Relaxed structures: I41/amd Sn(101) on P4/mmm CoPt(100)

2 cells of Sn(101) on 4 of CoPt(100), with [1-1-1] along [011]; the film is strained by +4.7% and −2.4% in the plane and −0.5% along its normal. The learned potential PET-MAD placed the film on the substrate, for up to three pairs of terminations. DFT then relaxed up to 6 Å on each side of the interface, with the rest of the substrate held and the rest of the film rigid, and the same atoms of each slab alone.

The interface (Co20Pt20Sn20), relaxed in r2SCAN+rVV10:
60
Lattice="2.6719 3.7112 0 -8.0157 3.7112 0 0 0 38.4" pbc="T T F"
Pt -4.008 1.856 6.641
Pt -1.336 1.856 6.641
Pt 1.336 1.856 6.641
Pt -4.008 5.567 6.641
Co 0 0 7.977
Co -5.344 3.711 7.977
Co -2.672 3.711 7.977
Co 0 3.711 7.977
Pt -4.008 1.856 9.313
Pt -1.336 1.856 9.313
Pt 1.336 1.856 9.313
Pt -4.008 5.567 9.313
Co 0 0 10.649
Co -5.344 3.711 10.649
Co -2.672 3.711 10.649
Co 0 3.711 10.649
Pt -4.008 1.856 11.985
Pt -1.336 1.856 11.985
Pt 1.336 1.856 11.985
Pt -4.008 5.567 11.985
Co 0 0 13.32
Co -5.344 3.711 13.32
Co -2.672 3.711 13.32
Co 0 3.711 13.32
Pt -4.008 1.857 14.641
Pt 1.332 1.871 14.639
Pt -4.011 5.563 14.638
Pt -1.341 1.851 14.66
Co -5.376 3.711 15.937
Co -2.661 3.72 15.951
Co -0.035 3.716 15.968
Co 2.652 3.713 15.954
Pt 1.298 1.832 17.298
Pt -4.007 1.917 17.314
Pt -4.034 5.551 17.296
Pt -1.342 1.872 17.373
Co 2.595 3.638 18.541
Co -2.542 3.759 18.549
Co -5.373 3.705 18.584
Co 0.042 3.752 18.588
Sn 1.066 1.626 20.047
Sn -3.734 2.046 20.12
Sn -3.926 5.486 20.094
Sn 1.18 4.284 21.158
Sn -4.967 5.263 22.847
Sn -0.974 3.305 23.119
Sn -3.811 2.593 23.476
Sn 0.369 0.681 23.805
Sn 0.638 3.77 25.652
Sn -3.37 5.625 25.652
Sn -2.196 2.968 26.541
Sn -6.204 4.824 26.541
Sn -0.493 0.54 28.453
Sn -4.501 2.396 28.453
Sn -0.663 3.454 29.327
Sn -4.671 5.31 29.327
Sn -3.079 2.806 31.173
Sn -7.087 4.661 31.173
Sn 0.854 3.88 31.945
Sn -3.154 5.735 31.945

The strained slab of I41/amd Sn(101) alone (Sn20), relaxed in r2SCAN+rVV10:
20
Lattice="2.6719 3.7112 0 -8.0157 3.7112 0 0 0 25.6" pbc="T T F"
Sn -2.372 2.963 6.774
Sn -6.46 4.742 7.134
Sn 1.418 4.023 7.625
Sn -2.375 5.842 7.688
Sn -0.964 3.347 9.502
Sn -4.797 5.212 9.605
Sn 0.276 0.733 10.361
Sn -3.749 2.515 10.495
Sn 0.647 3.81 12.408
Sn -3.361 5.666 12.408
Sn -2.188 3.009 13.296
Sn -6.195 4.864 13.296
Sn -0.484 0.58 15.209
Sn -4.492 2.436 15.209
Sn -0.654 3.495 16.083
Sn -4.662 5.35 16.083
Sn -3.071 2.846 17.929
Sn -7.078 4.702 17.929
Sn 0.863 3.92 18.701
Sn -3.145 5.776 18.701

The interface (Co20Pt20Sn20), relaxed in r2SCAN+rVV10:
60
Lattice="2.6719 3.7112 0 -8.0157 3.7112 0 0 0 40.32" pbc="T T F"
Co 0 0 7.437
Co -5.344 3.711 7.437
Co -2.672 3.711 7.437
Co 0 3.711 7.437
Pt -4.008 1.856 8.773
Pt -1.336 1.856 8.773
Pt 1.336 1.856 8.773
Pt -4.008 5.567 8.773
Co 0 0 10.109
Co -5.344 3.711 10.109
Co -2.672 3.711 10.109
Co 0 3.711 10.109
Pt -4.008 1.856 11.445
Pt -1.336 1.856 11.445
Pt 1.336 1.856 11.445
Pt -4.008 5.567 11.445
Co 0 0 12.781
Co -5.344 3.711 12.781
Co -2.672 3.711 12.781
Co 0 3.711 12.781
Pt -4.008 1.856 14.117
Pt -1.336 1.856 14.117
Pt 1.336 1.856 14.117
Pt -4.008 5.567 14.117
Co -0.004 0.004 15.445
Co -5.352 3.707 15.433
Co -2.679 3.711 15.444
Co 0.001 3.72 15.441
Pt -4.01 1.861 16.796
Pt -1.328 1.865 16.783
Pt 1.332 1.865 16.784
Pt -4.02 5.557 16.779
Co -5.406 3.678 18.015
Co -2.633 3.704 18.015
Co 0.042 3.763 18.03
Co -7.975 3.733 18.096
Pt 1.377 1.942 19.466
Pt -1.264 1.97 19.5
Pt -4.016 5.369 19.467
Pt -3.986 1.884 19.555
Sn -5.736 3.61 20.915
Sn -2.602 3.677 21.079
Sn 0.386 3.82 21.06
Sn -5.341 6.068 22.403
Sn -3.138 3.592 23.927
Sn 0.249 4.372 24.053
Sn 0.456 1.4 24.481
Sn -5.815 2.711 24.84
Sn -1.484 3.859 26.743
Sn -5.491 5.715 26.743
Sn -0.31 1.202 27.631
Sn -4.318 3.058 27.631
Sn 0.058 4.341 29.544
Sn -3.95 6.196 29.544
Sn -2.784 3.544 30.418
Sn -6.792 5.4 30.418
Sn -1.193 1.04 32.264
Sn -5.201 2.895 32.264
Sn -1.267 3.969 33.036
Sn -5.275 5.825 33.036
